Relaxed structures: Pnnm RuSb2(010) on I-42d CdSnP2(101)

4 cells of RuSb2(010) on 2 of CdSnP2(101), with [100] along [010]; the film is strained by +1.4% and −0.8% in the plane and +0.2% along its normal. The learned potential PET-MAD placed the film on the substrate, for up to three pairs of terminations. DFT then relaxed up to 6 Å on each side of the interface, with the rest of the substrate held and the rest of the film rigid, and the same atoms of each slab alone.

The interface (20 Cd, 40 P, 28 Ru, 56 Sb and 20 Sn atoms), relaxed in r2SCAN+rVV10:
164
Lattice="5.9115 0 0 0 12.987 0 0 0 64" pbc="T T F"
P 1.097 8.113 7.413
Cd 2.901 6.565 7.869
Cd 2.492 9.853 8.656
P 1.277 12.086 8.844
P 4.625 5.204 8.949
Sn 0.013 7.31 9.536
Sn 2.622 0.808 10.031
P 1.445 2.951 9.957
P 4.441 9.287 10.207
Sn 5.848 11.264 10.834
Sn 2.991 4.752 10.853
P 4.498 0.296 11.54
P 1.492 6.703 11.502
Cd 0.086 2.338 12.114
Cd 2.928 8.699 12.206
P 1.413 10.689 12.816
P 4.399 4.187 12.852
Cd 0 6.143 13.493
Cd 2.956 12.637 13.493
P 1.478 1.631 14.192
P 4.434 8.124 14.192
Sn 2.956 3.569 14.809
Sn 0 10.063 14.809
P 1.524 5.529 15.467
P 4.48 12.022 15.467
Sn 0 0.995 16.125
Sn 2.956 7.489 16.125
P 4.434 2.934 16.741
P 1.478 9.427 16.741
Cd 0 4.915 17.441
Cd 2.956 11.408 17.441
P 1.431 0.381 18.099
P 4.387 6.874 18.099
Cd 2.956 2.341 18.756
Cd 0 8.834 18.756
P 1.478 4.321 19.456
P 4.434 10.815 19.456
Sn 2.956 6.26 20.072
Sn 0 12.753 20.072
P 4.48 1.726 20.73
P 1.524 8.22 20.73
Sn 0 3.686 21.388
Sn 2.956 10.179 21.388
P 4.434 5.625 22.005
P 1.478 12.118 22.005
Cd 2.956 1.112 22.704
Cd 0 7.605 22.704
P 1.431 3.072 23.362
P 4.387 9.565 23.362
Cd 2.956 5.031 24.02
Cd 0 11.525 24.02
P 4.434 0.519 24.719
P 1.478 7.012 24.719
Sn 0 2.457 25.336
Sn 2.956 8.951 25.336
P 4.48 4.417 25.994
P 1.524 10.911 25.994
Sn 0 6.377 26.652
Sn 2.956 12.87 26.652
P 1.478 1.822 27.268
P 4.434 8.315 27.268
Cd 2.956 3.803 27.968
Cd 0 10.296 27.968
P 1.526 5.856 28.55
P 4.326 12.162 28.701
Cd 5.741 1.232 29.11
Cd 3.03 7.783 29.427
P 4.464 3.296 29.936
P 1.44 9.696 30.038
Sn 5.889 5.339 30.415
Sn 2.969 11.548 30.823
P 1.525 0.646 30.924
P 4.454 7.06 31.587
Sn 2.818 2.625 31.78
Sn 0.116 9.023 32.074
P 1.465 4.748 32.357
Cd 5.761 0.041 32.719
P 4.449 10.856 32.922
Cd 4.858 5.103 33.451
P 4.39 2.071 33.715
Sb 1.815 8.836 34.462
Sb 1.843 12.089 34.539
Sb 1.703 2.17 34.655
Sb 2.092 5.47 34.841
Ru 3.706 10.494 35.32
Ru 3.732 0.648 35.533
Ru 3.788 3.542 35.477
Ru 3.711 7.436 35.455
Sb 5.426 5.529 36.406
Sb 5.619 8.861 36.378
Sb 5.623 12.002 36.427
Sb 5.619 2.181 36.611
Sb 2.707 7.194 37.844
Sb 2.714 10.419 37.82
Sb 2.696 0.624 37.918
Sb 2.695 3.865 37.891
Ru 0.82 5.541 38.76
Ru 0.835 8.803 38.777
Ru 0.822 11.995 38.824
Ru 0.841 2.264 38.875
Sb 4.871 0.654 39.768
Sb 4.871 3.901 39.768
Sb 4.871 7.148 39.768
Sb 4.871 10.395 39.768
Sb 1.92 2.284 41.222
Sb 1.92 5.53 41.222
Sb 1.92 8.777 41.222
Sb 1.92 12.024 41.222
Ru 3.798 0.661 42.172
Ru 3.798 3.907 42.172
Ru 3.798 7.154 42.172
Ru 3.798 10.401 42.172
Sb 5.676 2.289 43.126
Sb 5.676 5.536 43.126
Sb 5.676 8.783 43.126
Sb 5.676 12.029 43.126
Sb 2.718 0.667 44.575
Sb 2.718 3.914 44.575
Sb 2.718 7.161 44.575
Sb 2.718 10.408 44.575
Ru 0.841 2.284 45.53
Ru 0.841 5.531 45.53
Ru 0.841 8.778 45.53
Ru 0.841 12.024 45.53
Sb 4.871 0.654 46.481
Sb 4.871 3.901 46.481
Sb 4.871 7.148 46.481
Sb 4.871 10.395 46.481
Sb 1.92 2.284 47.935
Sb 1.92 5.53 47.935
Sb 1.92 8.777 47.935
Sb 1.92 12.024 47.935
Ru 3.798 0.661 48.886
Ru 3.798 3.907 48.886
Ru 3.798 7.154 48.886
Ru 3.798 10.401 48.886
Sb 5.676 2.289 49.839
Sb 5.676 5.536 49.839
Sb 5.676 8.783 49.839
Sb 5.676 12.029 49.839
Sb 2.718 0.667 51.288
Sb 2.718 3.914 51.288
Sb 2.718 7.161 51.288
Sb 2.718 10.408 51.288
Ru 0.852 2.289 52.247
Ru 0.852 5.535 52.247
Ru 0.852 8.782 52.247
Ru 0.852 12.029 52.247
Sb 4.886 0.668 53.166
Sb 4.886 3.915 53.166
Sb 4.886 7.162 53.166
Sb 4.886 10.409 53.166
Sb 1.942 2.289 54.687
Sb 1.942 5.536 54.687
Sb 1.942 8.783 54.687
Sb 1.942 12.029 54.687
Ru 3.88 0.668 55.478
Ru 3.88 3.915 55.478
Ru 3.88 7.161 55.478
Ru 3.88 10.408 55.478
Sb 5.652 2.286 56.606
Sb 5.652 5.533 56.606
Sb 5.652 8.78 56.606
Sb 5.652 12.026 56.606

The strained slab of Pnnm RuSb2(010) alone (28 Ru and 56 Sb atoms), relaxed in r2SCAN+rVV10:
84
Lattice="5.9115 0 0 0 12.987 0 0 0 35.84" pbc="T T F"
Sb 1.964 2.286 6.861
Sb 1.964 5.534 6.863
Sb 1.964 8.783 6.861
Sb 1.963 12.028 6.859
Ru 3.738 0.664 8.01
Ru 3.74 3.908 8.009
Ru 3.739 7.162 8.009
Ru 3.738 10.407 8.01
Sb 5.685 2.285 8.794
Sb 5.686 5.535 8.793
Sb 5.685 8.784 8.794
Sb 5.686 12.028 8.793
Sb 2.708 0.665 10.29
Sb 2.708 3.912 10.289
Sb 2.708 7.16 10.289
Sb 2.708 10.406 10.29
Ru 0.846 2.289 11.224
Ru 0.846 5.536 11.223
Ru 0.846 8.783 11.224
Ru 0.846 12.029 11.223
Sb 4.889 0.664 12.172
Sb 4.889 3.911 12.172
Sb 4.889 7.158 12.172
Sb 4.889 10.404 12.172
Sb 1.938 2.293 13.626
Sb 1.938 5.54 13.626
Sb 1.938 8.787 13.626
Sb 1.938 12.033 13.626
Ru 3.817 0.67 14.577
Ru 3.817 3.917 14.577
Ru 3.817 7.164 14.577
Ru 3.817 10.41 14.577
Sb 5.695 2.299 15.53
Sb 5.695 5.545 15.53
Sb 5.695 8.792 15.53
Sb 5.695 12.039 15.53
Sb 2.736 0.677 16.979
Sb 2.736 3.924 16.979
Sb 2.736 7.17 16.979
Sb 2.736 10.417 16.979
Ru 0.859 2.294 17.934
Ru 0.859 5.54 17.934
Ru 0.859 8.787 17.934
Ru 0.859 12.034 17.934
Sb 4.889 0.664 18.885
Sb 4.889 3.911 18.885
Sb 4.889 7.158 18.885
Sb 4.889 10.404 18.885
Sb 1.938 2.293 20.339
Sb 1.938 5.54 20.339
Sb 1.938 8.787 20.339
Sb 1.938 12.033 20.339
Ru 3.817 0.67 21.29
Ru 3.817 3.917 21.29
Ru 3.817 7.164 21.29
Ru 3.817 10.41 21.29
Sb 5.695 2.299 22.244
Sb 5.695 5.545 22.244
Sb 5.695 8.792 22.244
Sb 5.695 12.039 22.244
Sb 2.736 0.677 23.692
Sb 2.736 3.924 23.692
Sb 2.736 7.17 23.692
Sb 2.736 10.417 23.692
Ru 0.87 2.298 24.651
Ru 0.87 5.545 24.651
Ru 0.87 8.792 24.651
Ru 0.87 12.039 24.651
Sb 4.904 0.678 25.57
Sb 4.904 3.925 25.57
Sb 4.904 7.171 25.57
Sb 4.904 10.418 25.57
Sb 1.96 2.299 27.091
Sb 1.96 5.545 27.091
Sb 1.96 8.792 27.091
Sb 1.96 12.039 27.091
Ru 3.899 0.677 27.882
Ru 3.899 3.924 27.882
Ru 3.899 7.171 27.882
Ru 3.899 10.418 27.882
Sb 5.67 2.296 29.011
Sb 5.67 5.542 29.011
Sb 5.67 8.789 29.011
Sb 5.67 12.036 29.011

The interface (20 Cd, 40 P, 28 Ru, 56 Sb and 20 Sn atoms), relaxed in r2SCAN+rVV10:
164
Lattice="5.9115 0 0 0 12.987 0 0 0 64" pbc="T T F"
P 2.355 7.151 7.602
Cd 2.759 9.719 8.371
P 1.536 12.006 8.412
Cd 5.034 3.222 8.515
P 3.956 5.86 8.532
Sn 3.137 1.017 9.041
Sn 0.231 7.298 9.209
P 1.375 2.85 9.821
P 4.79 9.378 9.841
Sn 0.167 11.456 10.473
Sn 2.785 4.839 10.623
P 4.396 0.248 11.148
P 1.484 6.83 11.319
Cd 3.107 8.804 11.79
Cd 5.879 2.18 11.888
P 4.369 4.184 12.492
P 1.477 10.684 12.514
Cd 0 6.143 13.18
Cd 2.956 12.637 13.18
P 1.478 1.631 13.88
P 4.434 8.124 13.88
Sn 2.956 3.569 14.496
Sn 0 10.063 14.496
P 1.524 5.529 15.154
P 4.48 12.022 15.154
Sn 0 0.995 15.812
Sn 2.956 7.489 15.812
P 4.434 2.934 16.429
P 1.478 9.427 16.429
Cd 0 4.915 17.128
Cd 2.956 11.408 17.128
P 1.431 0.381 17.786
P 4.387 6.874 17.786
Cd 2.956 2.341 18.444
Cd 0 8.834 18.444
P 1.478 4.321 19.143
P 4.434 10.815 19.143
Sn 2.956 6.26 19.76
Sn 0 12.753 19.76
P 4.48 1.726 20.418
P 1.524 8.22 20.418
Sn 0 3.686 21.076
Sn 2.956 10.179 21.076
P 4.434 5.625 21.692
P 1.478 12.118 21.692
Cd 2.956 1.112 22.392
Cd 0 7.605 22.392
P 1.431 3.072 23.05
P 4.387 9.565 23.05
Cd 2.956 5.031 23.708
Cd 0 11.525 23.708
P 4.434 0.519 24.407
P 1.478 7.012 24.407
Sn 0 2.457 25.023
Sn 2.956 8.951 25.023
P 4.48 4.417 25.681
P 1.524 10.911 25.681
Sn 0 6.377 26.339
Sn 2.956 12.87 26.339
P 1.478 1.822 26.956
P 4.434 8.315 26.956
Cd 2.956 3.803 27.655
Cd 0 10.296 27.655
P 1.466 5.759 28.283
P 4.335 12.19 28.372
Cd 5.798 1.214 28.825
Cd 2.864 7.796 28.935
P 4.419 3.207 29.674
P 1.444 9.765 29.709
Sn 5.909 5.164 30.237
Sn 2.951 11.6 30.458
P 4.704 7.303 30.685
P 1.428 0.613 30.752
Sn 2.803 2.582 31.554
Sn 0.12 9.162 31.75
P 1.724 4.835 32.046
Cd 5.582 12.964 32.508
P 4.229 10.79 32.589
Cd 3.601 6.625 32.742
P 4.131 1.965 33.621
Sb 1.543 8.693 34.3
Sb 1.578 11.904 34.354
Sb 1.43 2.007 34.455
Sb 1.751 5.197 34.672
Ru 3.422 10.326 35.223
Ru 3.358 7.236 35.322
Ru 3.461 0.446 35.357
Ru 3.475 3.334 35.4
Sb 5.103 5.327 36.163
Sb 5.282 8.633 36.214
Sb 5.346 11.809 36.263
Sb 5.347 1.99 36.443
Sb 2.392 0.432 37.734
Sb 2.377 3.666 37.741
Sb 2.375 6.973 37.704
Sb 2.401 10.216 37.658
Ru 0.495 5.334 38.607
Ru 0.517 8.601 38.621
Ru 0.531 2.051 38.722
Ru 0.516 11.809 38.664
Sb 4.557 0.452 39.607
Sb 4.557 3.699 39.607
Sb 4.557 6.946 39.607
Sb 4.557 10.192 39.607
Sb 1.606 2.081 41.061
Sb 1.606 5.328 41.061
Sb 1.606 8.575 41.061
Sb 1.606 11.821 41.061
Ru 3.484 0.458 42.012
Ru 3.484 3.705 42.012
Ru 3.484 6.952 42.012
Ru 3.484 10.198 42.012
Sb 5.362 2.087 42.965
Sb 5.362 5.333 42.965
Sb 5.362 8.58 42.965
Sb 5.362 11.827 42.965
Sb 2.404 0.465 44.414
Sb 2.404 3.712 44.414
Sb 2.404 6.958 44.414
Sb 2.404 10.205 44.414
Ru 0.526 2.082 45.369
Ru 0.526 5.329 45.369
Ru 0.526 8.575 45.369
Ru 0.526 11.822 45.369
Sb 4.557 0.452 46.32
Sb 4.557 3.699 46.32
Sb 4.557 6.946 46.32
Sb 4.557 10.192 46.32
Sb 1.606 2.081 47.774
Sb 1.606 5.328 47.774
Sb 1.606 8.575 47.774
Sb 1.606 11.821 47.774
Ru 3.484 0.458 48.725
Ru 3.484 3.705 48.725
Ru 3.484 6.952 48.725
Ru 3.484 10.198 48.725
Sb 5.362 2.087 49.679
Sb 5.362 5.333 49.679
Sb 5.362 8.58 49.679
Sb 5.362 11.827 49.679
Sb 2.404 0.465 51.127
Sb 2.404 3.712 51.127
Sb 2.404 6.958 51.127
Sb 2.404 10.205 51.127
Ru 0.537 2.086 52.086
Ru 0.537 5.333 52.086
Ru 0.537 8.58 52.086
Ru 0.537 11.826 52.086
Sb 4.571 0.466 53.006
Sb 4.571 3.713 53.006
Sb 4.571 6.959 53.006
Sb 4.571 10.206 53.006
Sb 1.627 2.087 54.526
Sb 1.627 5.333 54.526
Sb 1.627 8.58 54.526
Sb 1.627 11.827 54.526
Ru 3.566 0.465 55.318
Ru 3.566 3.712 55.318
Ru 3.566 6.959 55.318
Ru 3.566 10.206 55.318
Sb 5.337 2.084 56.446
Sb 5.337 5.33 56.446
Sb 5.337 8.577 56.446
Sb 5.337 11.824 56.446
